Relaxed point defects in InYSe3 (I41/amd)

Each is one defect in a periodic cell, named by the atoms that it adds and removes. Nearby atoms may have rearranged, and its site needn't be the most stable one. Unless it was free, the lattice is the bulk crystal's, which may come from another functional.

One Se vacancy (In16Se47Y16, charge +2), relaxed in r2SCAN:
79
Lattice="-8.2606 -8.2606 0 8.2606 -8.2606 0 -4.1303 -4.1303 17.3475" pbc="T T T"
Se -2.01 -10.323 0.045
In -0.034 -8.285 0.05
Se -1.921 -6.122 0.037
Se 1.896 -2.185 0.034
In 0.02 -0.04 0.004
Se 1.993 -10.311 0.079
Se 1.891 -6.123 0.057
Se -1.875 -2.186 0.072
In -4.164 -10.361 1.492
In 4.161 -10.367 1.497
Se 0.009 -16.479 2.64
Se 0.004 -12.506 2.626
Se -0.008 -8.149 2.674
Y -1.966 -14.499 2.784
Y 1.976 -14.496 2.77
Se -4.113 -12.504 2.972
Se -4.121 -8.21 2.983
Se 4.127 -8.212 2.986
Y -1.988 -6.199 2.982
Y 1.984 -6.208 2.992
Se -4.148 -4.24 2.981
Se 0.003 -4.163 3.169
Se -2.144 -14.541 5.685
Se -6.121 -6.278 5.677
In -0.003 -3.723 5.716
Y -4.062 -12.394 5.83
Y 4.055 -12.392 5.837
Se -2.207 -6.156 5.773
Se 2.205 -6.163 5.779
Y -3.999 -8.272 5.861
Y 3.998 -8.279 5.865
Se -6.095 -10.362 6.035
Se 6.095 -10.366 6.044
Se -2.103 -10.354 6.16
Se 2.095 -10.353 6.172
In 0 -14.528 7.144
Se 0.009 -4.035 8.43
Se -4.284 -12.484 8.716
Se -0.002 -12.417 8.655
In -2.284 -10.752 8.718
In 2.293 -10.73 8.736
Se -4.174 -8.462 8.712
Se 4.182 -8.478 8.72
Se -8.264 -8.353 8.687
Se -3.977 -4.213 8.72
In -10.221 -10.347 8.77
In -6.292 -10.323 8.76
In -4.1 -14.632 10.219
In -4.156 -6.361 10.221
Se -1.986 -10.289 11.249
Se 1.957 -10.303 11.267
Y -8.225 -12.292 11.364
Se -10.244 -10.377 11.409
Se -6.236 -10.356 11.401
Y -0.029 -12.315 11.499
Se -6.327 -14.535 11.62
Y -8.251 -8.412 11.569
Se -1.901 -6.237 11.583
Se -1.96 -14.483 11.698
Se 1.936 -14.447 11.661
Y -0.009 -8.395 11.709
Se -8.227 -12.437 14.293
Se -4.123 -8.117 14.321
Se 0.024 -16.372 14.424
Se -0.034 -12.434 14.379
Y -6.079 -14.404 14.546
Se -0.025 -8.129 14.459
Y -6.1 -6.118 14.542
Y -2.167 -6.085 14.501
Y -2.174 -14.442 14.592
Se -4.142 -16.429 14.708
Se -4.123 -12.426 14.746
Se -4.138 -4.147 14.701
In -8.206 -10.303 15.837
In -0.063 -10.31 15.926
In -4.138 -8.361 16.881
Se -2.112 -18.624 17.274
In -4.12 -16.532 17.343
Se 2.13 -10.366 17.292

One Y vacancy (In16Se48Y15, charge -3), relaxed in r2SCAN:
79
Lattice="-8.2606 -8.2606 0 8.2606 -8.2606 0 -4.1303 -4.1303 17.3475" pbc="T T T"
Se -1.986 -10.323 0.01
Se 1.991 -10.333 0.032
Se -1.989 -2.073 0.032
Se 1.992 -2.064 0.005
In -4.128 -10.335 1.479
In 4.131 -10.314 1.497
Se 0.013 -16.462 2.634
Se 0.011 -12.476 2.629
Se -0.003 -8.191 2.643
Se -0.002 -4.208 2.634
Y -1.952 -14.473 2.812
Y 1.975 -14.472 2.8
Y -1.97 -6.202 2.813
Y 1.962 -6.201 2.825
Se -4.116 -12.495 2.974
Se -4.123 -8.179 2.992
Se 4.133 -8.166 3.001
Se -4.134 -4.228 2.977
Se -2.143 -14.443 5.664
Se -6.117 -6.182 5.658
Se -2.17 -6.168 5.662
Se 2.166 -6.164 5.673
Y -4.092 -12.262 5.892
Y 4.096 -12.264 5.887
Y -4.129 -8.325 5.929
Y 4.126 -8.323 5.937
Se -6.089 -10.313 5.99
Se 6.089 -10.309 5.992
Se -2.138 -10.261 6.12
Se 2.138 -10.267 6.099
In 0.001 -14.448 7.226
In -0.007 -6.325 7.204
Se -8.258 -12.309 8.539
Se 0.004 -12.306 8.597
Se -8.248 -8.398 8.582
Se -4.051 -16.517 8.74
Se -4.133 -12.341 8.67
Se 4.143 -12.328 8.672
In -6.13 -10.394 8.67
Se -4.203 -8.244 8.737
In -2.103 -2.113 8.669
In 2.018 -10.151 8.775
In -1.991 -10.09 8.791
Se 0.023 -8.222 8.897
In -4.151 -14.37 10.286
In -4.122 -6.1 10.29
Se -10.221 -10.376 11.312
Se -6.302 -10.378 11.311
Se -2.153 -10.43 11.306
Se 2.108 -10.408 11.307
Y -8.262 -12.423 11.395
Y -0.013 -12.092 11.445
Y -8.261 -8.402 11.436
Se -6.303 -14.518 11.637
Se -1.905 -14.466 11.649
Se 1.896 -14.455 11.649
Se -1.963 -6.26 11.631
Se -8.263 -12.514 14.325
Se -0.001 -8.18 14.325
Se 0 -16.428 14.351
Y -6.132 -14.55 14.423
Se -0.004 -12.468 14.382
Y -2.131 -6.292 14.418
Y -2.165 -14.429 14.486
Y -6.099 -6.165 14.486
Se -4.094 -16.47 14.7
Se -4.168 -12.494 14.704
Se -4.171 -8.209 14.704
Se -4.094 -4.233 14.697
In -8.255 -10.357 15.785
In -0.002 -10.242 15.797
Se -6.115 -18.61 17.307
Se -2.123 -18.594 17.296
In -4.157 -16.531 17.328
In -4.137 -12.403 17.335
Se -6.135 -10.333 17.303
Se -2.142 -10.346 17.315
In -4.1 -8.27 17.333
In -4.116 -4.145 17.327

One Y vacancy (In16Se48Y15, charge -2, atomic moments summing to 0.6 μB), relaxed in r2SCAN:
79
Lattice="-8.2606 -8.2606 0 8.2606 -8.2606 0 -4.1303 -4.1303 17.3475" pbc="T T T"
Se -1.984 -10.324 0.018
In -0.015 -8.273 0.004
Se 1.995 -2.069 0.015
Se 1.983 -10.336 0.057
Se -1.983 -2.08 0.058
In -4.124 -10.343 1.49
In 4.13 -10.324 1.512
Se 0.012 -16.459 2.648
Se 0.006 -12.475 2.637
Se 0.004 -4.203 2.641
Se -0.003 -8.182 2.661
Y -1.954 -14.471 2.803
Y 1.972 -14.466 2.796
Y -1.968 -6.19 2.806
Y 1.968 -6.193 2.808
Se -4.111 -12.488 3
Se -4.123 -8.174 2.984
Se 4.132 -8.167 3.003
Se -4.138 -4.22 3.008
Se -2.156 -14.461 5.674
Se -6.104 -6.197 5.667
Se -2.198 -6.151 5.67
Se 2.195 -6.148 5.673
Y -4.078 -12.267 5.913
Y 4.081 -12.266 5.915
Y -4.128 -8.337 5.895
Y 4.121 -8.337 5.915
Se -6.084 -10.324 6.015
Se -2.114 -10.267 6.042
Se 2.112 -10.276 6.037
Se 6.084 -10.32 6.019
In -0.003 -6.264 7.129
In 0.003 -14.473 7.188
Se -8.264 -12.302 8.556
Se -0.004 -12.337 8.579
Se -8.253 -8.384 8.605
Se -4.116 -16.554 8.75
Se -4.037 -12.253 8.748
In -6.156 -10.396 8.678
In -1.948 -10.065 8.682
In 1.949 -10.124 8.684
Se -4.154 -8.283 8.736
In -2.094 -2.106 8.678
Se 4.041 -12.245 8.754
Se 0.013 -8.164 8.81
In -4.2 -14.379 10.245
In -4.063 -6.117 10.246
Se -10.235 -10.376 11.317
Se -6.282 -10.377 11.317
Se -1.705 -10.219 11.27
Se 1.672 -10.207 11.275
Y -8.26 -12.42 11.419
Y -0.005 -12.373 11.418
Y -8.259 -8.418 11.459
Se -6.313 -14.514 11.637
Se -1.946 -6.257 11.634
Se -1.968 -14.503 11.662
Se 1.966 -14.497 11.662
Se -8.261 -12.52 14.333
Se 0.002 -8.188 14.325
Se -0.001 -16.434 14.356
Y -6.127 -14.553 14.441
Se -0.002 -12.497 14.353
Y -2.131 -6.296 14.439
Y -2.172 -14.448 14.536
Y -6.09 -6.188 14.537
Se -4.099 -16.486 14.706
Se -4.163 -12.503 14.715
Se -4.161 -8.225 14.709
Se -4.097 -4.245 14.708
In -8.256 -10.365 15.796
In 0.001 -10.261 15.783
Se -6.12 -18.623 17.302
Se -2.128 -18.594 17.296
In -4.167 -16.54 17.336
Se -2.134 -10.359 17.307
Se -6.13 -10.331 17.304
In -4.086 -8.277 17.34
In -4.111 -4.147 17.342

One In vacancy (In15Se48Y16, charge -3), loosely relaxed in r2SCAN:
79
Lattice="-8.2606 -8.2606 0 8.2606 -8.2606 0 -4.1303 -4.1303 17.3475" pbc="T T T"
In -0.009 -16.495 0.002
In 0.01 -12.421 0.003
Se -1.976 -10.325 0.033
Se 1.996 -10.327 0.016
Se -1.99 -2.07 0.016
Se 1.98 -2.07 0.031
In -4.129 -10.328 1.5
In 4.135 -10.328 1.503
Se 0.004 -16.456 2.625
Se 0.005 -12.46 2.625
Se 0.006 -8.187 2.635
Se 0.002 -4.211 2.634
Y -1.969 -6.2 2.843
Y 1.976 -6.197 2.842
Y -1.97 -14.458 2.942
Y 1.978 -14.459 2.939
Se -4.138 -12.476 2.972
Se -4.115 -8.182 2.973
Se 4.122 -8.18 2.971
Se -4.112 -4.215 2.972
Se -2.218 -14.455 5.67
Se -6.04 -6.195 5.667
Se -2.163 -6.197 5.692
Se 2.165 -6.195 5.69
Y -4.033 -12.331 5.901
Y 4.034 -12.332 5.903
Y -4.228 -8.322 5.904
Y 4.229 -8.32 5.901
Se -6.097 -10.39 6.03
Se 6.098 -10.388 6.031
Se -2.163 -10.265 6.029
Se 2.165 -10.263 6.03
In 0.002 -6.195 7.145
Se -8.261 -12.339 8.644
Se 0 -12.336 8.572
Se -8.26 -8.319 8.575
Se -0.002 -8.315 8.642
In -1.943 -18.434 8.677
In -1.943 -10.482 8.675
In 1.94 -10.475 8.678
In -6.318 -10.177 8.678
Se -4.168 -12.274 8.76
Se 4.165 -12.271 8.76
Se -4.096 -8.378 8.761
Se 4.092 -8.379 8.759
In -4.077 -14.457 10.125
In -4.18 -6.194 10.123
Y 0.001 -12.244 11.339
Y -8.259 -8.41 11.343
Se -10.249 -10.358 11.367
Se -6.271 -10.359 11.37
Se -1.991 -10.297 11.365
Se 1.99 -10.295 11.371
Y -8.26 -12.31 11.464
Y -0.001 -8.346 11.461
Se 1.947 -14.457 11.649
Se -6.265 -14.459 11.664
Se -1.945 -14.458 11.651
Se -1.995 -6.197 11.665
Se 0.003 -16.422 14.333
Se -0.005 -12.49 14.33
Se -8.259 -12.505 14.378
Se -0.004 -8.149 14.376
Y -6.083 -14.462 14.521
Y -2.154 -14.464 14.497
Y -6.107 -6.19 14.494
Y -2.179 -6.19 14.52
Se -4.124 -16.46 14.704
Se -4.122 -12.465 14.694
Se -4.138 -8.189 14.692
Se -4.138 -4.192 14.703
In -8.272 -10.304 15.824
In 0.016 -10.349 15.822
Se -6.143 -18.584 17.344
Se -2.116 -18.592 17.342
In -4.111 -12.394 17.34
Se -6.12 -10.332 17.303
Se -2.137 -10.324 17.301
In -4.141 -8.265 17.338

One In vacancy (In15Se48Y16, charge -2, atomic moments summing to 0.7 μB), relaxed in r2SCAN:
79
Lattice="-8.2606 -8.2606 0 8.2606 -8.2606 0 -4.1303 -4.1303 17.3475" pbc="T T T"
In -0.004 -16.499 0.002
In 0.006 -12.421 0.004
Se -1.974 -10.331 0.038
Se 1.995 -10.334 0.02
Se -1.988 -2.065 0.021
Se 1.978 -2.068 0.037
In -4.129 -10.327 1.492
In 4.136 -10.328 1.496
Se 0.002 -16.451 2.633
Se 0.003 -12.465 2.636
Se 0.006 -8.198 2.631
Se 0.002 -4.202 2.63
Y -1.961 -6.201 2.819
Y 1.966 -6.197 2.82
Y -1.981 -14.458 2.913
Y 1.986 -14.458 2.914
Se -4.143 -12.476 2.973
Se -4.112 -8.18 2.976
Se 4.118 -8.18 2.975
Se -4.11 -4.216 2.974
Se -2.208 -14.456 5.683
Se -6.053 -6.195 5.683
Se -2.136 -6.197 5.684
Se 2.136 -6.197 5.683
Y -4.065 -12.371 5.884
Y 4.064 -12.366 5.887
Y -4.198 -8.282 5.888
Y 4.197 -8.285 5.888
Se -6.074 -10.357 6.049
Se 6.075 -10.354 6.046
Se -2.189 -10.299 6.048
Se 2.185 -10.296 6.047
In 0 -6.196 7.179
Se -8.259 -12.319 8.639
Se 0.005 -12.339 8.562
Se -8.26 -8.312 8.563
Se -0.002 -8.335 8.638
In -1.947 -18.417 8.705
Se -4.173 -12.281 8.741
Se 4.173 -12.277 8.742
In -1.948 -10.502 8.706
In 1.95 -10.489 8.708
In -6.311 -10.155 8.708
Se -4.088 -8.371 8.741
Se 4.088 -8.372 8.743
In -4.093 -14.456 10.132
In -4.166 -6.194 10.13
Y 0.001 -12.253 11.352
Se -10.255 -10.352 11.377
Se -6.265 -10.353 11.379
Se -1.996 -10.304 11.376
Se 1.994 -10.3 11.381
Y -8.26 -8.402 11.352
Y -8.26 -12.307 11.465
Y -0.003 -8.348 11.465
Se -1.952 -14.458 11.642
Se 1.955 -14.457 11.64
Se -6.274 -14.459 11.66
Se -1.988 -6.196 11.662
Se 0.006 -16.419 14.329
Se -0.004 -12.493 14.328
Se -8.258 -12.504 14.375
Se -0.004 -8.147 14.374
Y -6.083 -14.462 14.523
Y -2.155 -14.465 14.499
Y -6.1 -6.188 14.496
Y -2.18 -6.189 14.524
Se -4.125 -16.464 14.708
Se -4.122 -12.464 14.692
Se -4.137 -8.191 14.69
Se -4.136 -4.184 14.706
In -8.271 -10.304 15.817
In 0.014 -10.346 15.814
Se -6.142 -18.587 17.337
Se -2.116 -18.591 17.337
In -4.106 -12.396 17.336
Se -6.118 -10.334 17.293
Se -2.138 -10.325 17.293
In -4.144 -8.267 17.334

One interstitial Se atom (In16Se49Y16, charge -2), loosely relaxed in r2SCAN:
81
Lattice="-8.2606 -8.2606 0 8.2606 -8.2606 0 -4.1303 -4.1303 17.3475" pbc="T T T"
Se -1.95 -10.325 0
In -0.11 -4.107 0.041
Se 6.16 -10.337 0.128
In 8.144 -8.3 0.051
Se 1.97 -2.062 0.094
In -4.091 -10.324 1.483
In 3.988 -10.333 1.755
Se 0.178 -12.426 2.517
Se 0.181 -8.237 2.515
Se 0.038 -16.436 2.67
Y -6.181 -6.246 2.71
Y 2.078 -6.151 2.712
Se 0.039 -4.221 2.663
Se 4.356 -7.804 2.757
Se -3.901 -4.594 2.762
Y -1.81 -14.303 2.892
Y -1.806 -6.357 2.887
Se -4.054 -12.422 3.01
Se -4.052 -8.235 3.017
Se 2.642 -10.329 3.994
Y 3.952 -12.178 5.628
Y 3.956 -8.476 5.623
Se -6.149 -6.204 5.63
Se 2.113 -6.187 5.631
Se -2.208 -14.483 5.728
Se -2.209 -6.168 5.726
Y -4.148 -12.302 5.894
Y -4.152 -8.345 5.905
Se -6.128 -10.327 6.035
Se -2.15 -10.322 6.025
Se 6.072 -10.33 6.014
Se 2.039 -10.321 6.636
In -0.027 -14.444 7.167
In -0.03 -6.211 7.163
Se -8.251 -12.311 8.622
In 6.184 -10.331 8.617
Se -8.239 -8.351 8.615
Se -4.096 -16.523 8.651
Se -0.041 -12.377 8.722
Se -4.116 -12.272 8.746
In -6.19 -10.334 8.688
In -1.976 -10.319 8.66
Se -0.057 -8.264 8.739
Se -4.105 -4.13 8.668
Se -4.121 -8.373 8.759
In 2.334 -10.312 9.151
In -4.1 -14.452 10.16
In -4.095 -6.197 10.192
Se -10.248 -10.319 11.272
Se -1.966 -10.337 11.327
Se -6.266 -10.345 11.351
Y -8.269 -12.295 11.469
Y 0.009 -12.304 11.514
Y -8.231 -8.37 11.455
Y -0.032 -8.341 11.537
Se -6.296 -14.455 11.628
Se -1.925 -14.475 11.636
Se 1.991 -14.462 11.696
Se 2.007 -10.309 11.686
Se -1.974 -6.182 11.744
Se 0.006 -16.444 14.337
Se -8.261 -12.487 14.352
Se -0.007 -12.498 14.39
Se -0.012 -8.127 14.412
Y -2.176 -14.466 14.47
Y -6.084 -14.445 14.512
Se -4.137 -16.456 14.587
Se -4.12 -12.457 14.583
Y -6.119 -6.204 14.608
Y -2.186 -6.178 14.613
Se -4.153 -8.175 14.737
Se -4.172 -4.21 14.748
In -8.193 -10.326 15.858
In 0.065 -10.323 15.867
Se -2.135 -18.643 17.207
In -4.028 -16.511 17.232
In -4.023 -12.421 17.232
Se -2.139 -10.281 17.211
Se -6.045 -18.507 17.306
Se -2.089 -14.474 17.259
Se -6.045 -10.412 17.301

One interstitial Se atom (In16Se49Y16, charge -1, atomic moments summing to 0.7 μB), loosely relaxed in r2SCAN:
81
Lattice="-8.2606 -8.2606 0 8.2606 -8.2606 0 -4.1303 -4.1303 17.3475" pbc="T T T"
Se -1.947 -10.327 0.016
In 8.191 -8.29 0.029
In -0.061 -4.123 0.016
Se -2.034 -2.078 0.083
Se 1.985 -2.063 0.082
In -4.092 -10.324 1.488
In 4.061 -10.333 1.629
Se 0.148 -12.441 2.549
Se 0.152 -8.222 2.545
Se 0.052 -4.215 2.648
Se 0.05 -16.445 2.657
Y -6.198 -6.236 2.714
Y 2.062 -6.162 2.716
Se 4.34 -7.917 2.764
Se -3.919 -4.484 2.768
Y -1.822 -14.347 2.876
Y -1.818 -6.313 2.869
Se -4.053 -12.448 3.005
Se -4.051 -8.209 3.011
Se 2.611 -10.331 4.123
Se -6.14 -6.194 5.631
Se 2.121 -6.197 5.631
Se -2.204 -14.484 5.729
Y 3.974 -12.196 5.672
Y 3.971 -8.461 5.668
Se -2.202 -6.168 5.724
Y -4.145 -12.303 5.893
Y -4.147 -8.345 5.9
Se -6.125 -10.326 6.037
Se -2.151 -10.323 6.038
Se 6.064 -10.326 6.024
Se 1.945 -10.332 6.516
In -0.016 -14.421 7.17
In -0.018 -6.226 7.168
Se -8.24 -12.324 8.618
Se -8.233 -8.333 8.61
In -2.041 -2.068 8.624
Se -4.103 -12.297 8.74
Se 0.025 -12.323 8.717
Se 4.133 -12.337 8.68
In -6.17 -10.328 8.683
In -1.978 -10.318 8.67
Se -4.104 -8.345 8.749
Se 0.017 -8.318 8.725
Se 4.138 -8.308 8.67
In 2.31 -10.309 9.175
In -4.134 -14.464 10.17
In -4.125 -6.178 10.189
Se -10.25 -10.318 11.269
Se -6.266 -10.336 11.33
Se -1.994 -10.33 11.329
Y -8.24 -8.364 11.45
Y -8.267 -12.293 11.464
Y -0.026 -12.298 11.533
Y -0.055 -8.342 11.547
Se -6.312 -14.464 11.637
Se -1.95 -14.477 11.636
Se 1.968 -14.447 11.675
Se 1.977 -10.311 11.717
Se -1.984 -6.172 11.712
Se 0.016 -16.44 14.334
Se -8.25 -12.487 14.344
Se -0.007 -12.512 14.403
Se -0.012 -8.124 14.415
Y -2.168 -14.48 14.491
Y -6.081 -14.449 14.52
Se -4.135 -16.459 14.613
Se -4.112 -12.468 14.606
Y -6.097 -6.204 14.569
Y -2.178 -6.17 14.594
Se -4.13 -8.177 14.714
Se -4.156 -4.202 14.727
In -8.197 -10.328 15.84
In 0.057 -10.323 15.851
Se -2.126 -18.626 17.217
Se -2.133 -10.3 17.222
Se -6.058 -18.533 17.307
In -4.067 -16.533 17.256
Se -2.113 -14.477 17.312
In -4.057 -12.406 17.252
Se -6.052 -10.393 17.297

One interstitial Y atom (In16Se48Y17, charge +3), relaxed in r2SCAN:
81
Lattice="-8.2606 -8.2606 0 8.2606 -8.2606 0 -4.1303 -4.1303 17.3475" pbc="T T T"
Se -1.908 -10.327 0.036
Se 1.914 -10.331 0.033
Se -1.963 -2.071 0.05
Se 1.969 -2.064 0.047
In -4.131 -10.328 1.435
In 4.136 -10.33 1.435
Se 0.003 -16.443 2.631
Se 0.006 -4.215 2.631
Se 0.003 -12.507 2.671
Se 0.006 -8.15 2.67
Y -2.003 -14.538 2.814
Y -6.251 -6.277 2.811
Y -2.003 -6.118 2.811
Y 2.013 -6.117 2.814
Se -4.084 -12.475 2.977
Se -4.085 -8.18 2.976
Se 4.093 -8.181 2.974
Se -4.167 -4.217 2.976
Y 0 -10.33 4.335
Se -2.15 -14.412 5.696
Se -6.11 -6.151 5.694
Se -2.15 -6.246 5.694
Se 2.149 -6.245 5.696
Y -4.219 -12.341 5.864
Y -4.218 -8.316 5.862
Y 4.216 -8.317 5.861
Y -4.042 -4.079 5.862
Se -6.116 -10.33 6.04
Se -2.187 -10.33 6
Se 2.187 -10.33 5.995
Se 6.117 -10.327 6.041
In 0 -14.461 7.23
In -0.002 -6.199 7.232
Se -8.261 -12.306 8.627
Se 0.007 -12.244 8.632
Se -8.25 -8.353 8.629
Se 0.005 -8.418 8.631
In -2.078 -18.578 8.697
Se -4.076 -12.298 8.703
Se 4.089 -12.297 8.704
In -6.168 -10.337 8.699
Se -4.079 -8.363 8.705
Se 4.083 -8.362 8.702
In -2.072 -10.326 8.859
In 2.086 -10.339 8.863
In -4.129 -14.461 10.203
In -4.13 -6.199 10.204
Se -10.26 -10.322 11.318
Se -6.257 -10.339 11.321
Y -8.271 -12.285 11.485
Y 0.012 -12.294 11.53
Se -1.989 -10.338 11.472
Se 1.995 -10.325 11.476
Y -8.247 -8.376 11.489
Y -0.007 -8.369 11.53
Se -6.321 -14.456 11.611
Se -1.935 -14.465 11.61
Se 1.963 -14.465 11.647
Se -1.959 -6.197 11.643
Se 0.006 -16.422 14.375
Se -8.267 -12.491 14.372
Se 0.005 -12.513 14.403
Se -0.004 -8.14 14.404
Se -4.138 -16.448 14.532
Y -2.167 -14.466 14.481
Y -6.094 -14.444 14.481
Se -4.122 -12.464 14.537
Y -6.083 -6.206 14.533
Y -2.177 -6.187 14.531
Se -4.123 -8.2 14.696
Se -4.137 -4.193 14.698
In -8.258 -10.327 15.82
In 0.002 -10.327 15.818
In -4.131 -16.538 17.142
In -4.123 -12.382 17.149
In -4.133 -20.628 17.32
Se -6.095 -18.532 17.314
Se -2.165 -18.533 17.309
Se -6.092 -10.383 17.312
Se -2.16 -10.383 17.315
In -4.123 -8.289 17.319

One interstitial In atom (In17Se48Y16, charge +3), loosely relaxed in r2SCAN:
81
Lattice="-8.2606 -8.2606 0 8.2606 -8.2606 0 -4.1303 -4.1303 17.3475" pbc="T T T"
Se -1.92 -10.326 0.049
Se 1.922 -10.33 0.048
Se -1.954 -2.069 0.056
Se 1.959 -2.064 0.052
In -4.141 -10.328 1.445
In 4.144 -10.33 1.444
Se 0.004 -16.41 2.62
Se 0.004 -4.248 2.619
Se 0.002 -12.432 2.748
Y -1.996 -14.503 2.831
Y 2.002 -14.502 2.828
Se 0.004 -8.225 2.751
Y -1.997 -6.153 2.83
Y 2.005 -6.153 2.83
Se -4.104 -12.488 2.966
Se -4.106 -8.167 2.966
Se 4.113 -8.169 2.965
Se -4.148 -4.228 2.966
In 0.001 -10.331 4.337
Se -2.16 -14.434 5.705
Se -6.099 -6.172 5.702
Se -2.162 -6.223 5.703
Se 2.161 -6.222 5.703
Y -4.179 -12.333 5.843
Y 4.179 -12.332 5.844
Y -4.18 -8.322 5.842
Y 4.179 -8.323 5.843
Se -2.112 -10.327 5.919
Se 2.115 -10.329 5.919
Se -6.084 -10.329 6.049
Se 6.085 -10.328 6.053
In 0.001 -14.469 7.223
In 0 -6.193 7.222
Se -8.261 -12.298 8.621
Se 0.006 -12.251 8.619
Se -8.25 -8.362 8.624
Se 0.006 -8.411 8.617
Se -4.068 -12.291 8.692
Se 4.082 -12.291 8.696
In -6.162 -10.341 8.706
In 6.173 -10.319 8.706
Se -4.073 -8.37 8.694
Se 4.077 -8.367 8.694
In -2.053 -10.324 8.829
In 2.067 -10.339 8.835
In -4.126 -14.461 10.197
In -4.127 -6.202 10.198
Se -10.277 -10.323 11.327
Se -6.236 -10.34 11.328
Se -2.003 -10.337 11.449
Y -8.268 -12.274 11.485
Y 0.013 -12.279 11.525
Se 2.014 -10.326 11.453
Y -8.245 -8.389 11.489
Y -0.005 -8.384 11.525
Se -6.321 -14.456 11.611
Se -1.931 -14.467 11.611
Se 1.961 -14.465 11.642
Se -1.951 -6.198 11.637
Se 0.006 -16.418 14.38
Se -8.27 -12.496 14.377
Se 0.006 -12.514 14.404
Se -0.006 -8.139 14.403
Y -2.181 -14.465 14.487
Y -6.081 -14.446 14.486
Y -6.072 -6.206 14.534
Y -2.19 -6.189 14.529
Se -4.137 -16.463 14.558
Se -4.124 -12.45 14.565
Se -4.124 -8.22 14.686
Se -4.137 -4.176 14.688
In -8.259 -10.328 15.826
In 0.001 -10.326 15.826
In -4.132 -16.513 17.175
In -4.129 -12.403 17.184
In -4.129 -20.616 17.309
Se -6.088 -18.523 17.323
Se -2.173 -18.523 17.319
Se -6.087 -10.39 17.322
Se -2.17 -10.39 17.322
In -4.126 -8.298 17.308

One interstitial In atom (In17Se48Y16, charge +1), relaxed in r2SCAN:
81
Lattice="-8.2606 -8.2606 0 8.2606 -8.2606 0 -4.1303 -4.1303 17.3475" pbc="T T T"
Se -1.946 -14.37 0.009
Se -1.884 -10.323 0.035
Se -1.937 -6.273 0.002
In 8.176 -8.27 0.065
In -0.056 -4.112 0.062
Se 1.979 -2.057 0.102
Se 6.153 -10.329 0.176
In -4.076 -10.326 1.463
In 3.964 -10.332 1.653
Se 0.142 -12.478 2.588
Se 0.142 -8.181 2.583
Se 0.022 -16.443 2.697
Se 0.023 -4.207 2.697
Y -6.166 -6.312 2.799
Y 2.088 -6.084 2.801
Y -1.883 -14.394 2.899
Y -1.882 -6.262 2.894
Se -4.027 -12.431 3.019
Se -4.026 -8.228 3.027
Se 4.256 -7.969 3.014
Se -4.001 -4.424 3.023
In 1.616 -10.328 3.324
Se -6.037 -6.182 5.688
Se 2.224 -6.21 5.691
Se -2.081 -14.411 5.769
Se -2.084 -6.246 5.765
Y -4.101 -12.284 5.919
Se 2.241 -10.329 5.936
Y -4.108 -8.369 5.934
Y 4.251 -8.327 5.851
Y -4.012 -4.071 5.866
Se -2.063 -2.069 6.04
Se -6.087 -10.332 6.066
Se -2.101 -10.323 6.062
In 0.111 -14.438 7.218
In 0.103 -6.22 7.211
Se 0.113 -12.247 8.645
Se -8.204 -8.342 8.637
Se -8.234 -12.332 8.656
Se -4.097 -12.327 8.747
Se 4.118 -12.279 8.736
In -6.159 -10.361 8.714
In -10.273 -10.322 8.678
In -2.024 -10.305 8.698
Se 0.098 -8.397 8.656
Se 4.109 -8.387 8.714
Se -4.106 -8.32 8.767
In 2.137 -10.331 8.92
In -4.159 -14.483 10.192
In -4.138 -6.176 10.239
Se -10.219 -10.308 11.311
Se -1.983 -10.341 11.33
Se -6.235 -10.355 11.355
Se -1.895 -14.471 11.508
Y -8.257 -12.291 11.508
Y 0.028 -12.282 11.514
Se 1.999 -10.303 11.535
Y -8.189 -8.372 11.482
Y -0.032 -8.36 11.531
Se -6.325 -14.472 11.635
Se 1.987 -14.441 11.734
Se -1.973 -6.182 11.703
Y -2.248 -14.479 14.334
Se -0.029 -16.434 14.36
Se -8.292 -12.496 14.389
Se -0.051 -12.498 14.385
Se -0.051 -8.143 14.409
Se -4.19 -16.486 14.508
Y -6.128 -14.462 14.521
Se -4.18 -12.449 14.496
Y -2.223 -6.18 14.595
Y -6.156 -6.194 14.654
Se -4.183 -8.182 14.779
Se -4.194 -4.193 14.784
In -8.218 -10.325 15.849
In 0.037 -10.33 15.848
In -4.04 -16.525 17.139
In -4.048 -12.379 17.126
Se -2.177 -14.455 17.15
Se -2.131 -18.577 17.289
Se -2.136 -10.333 17.288
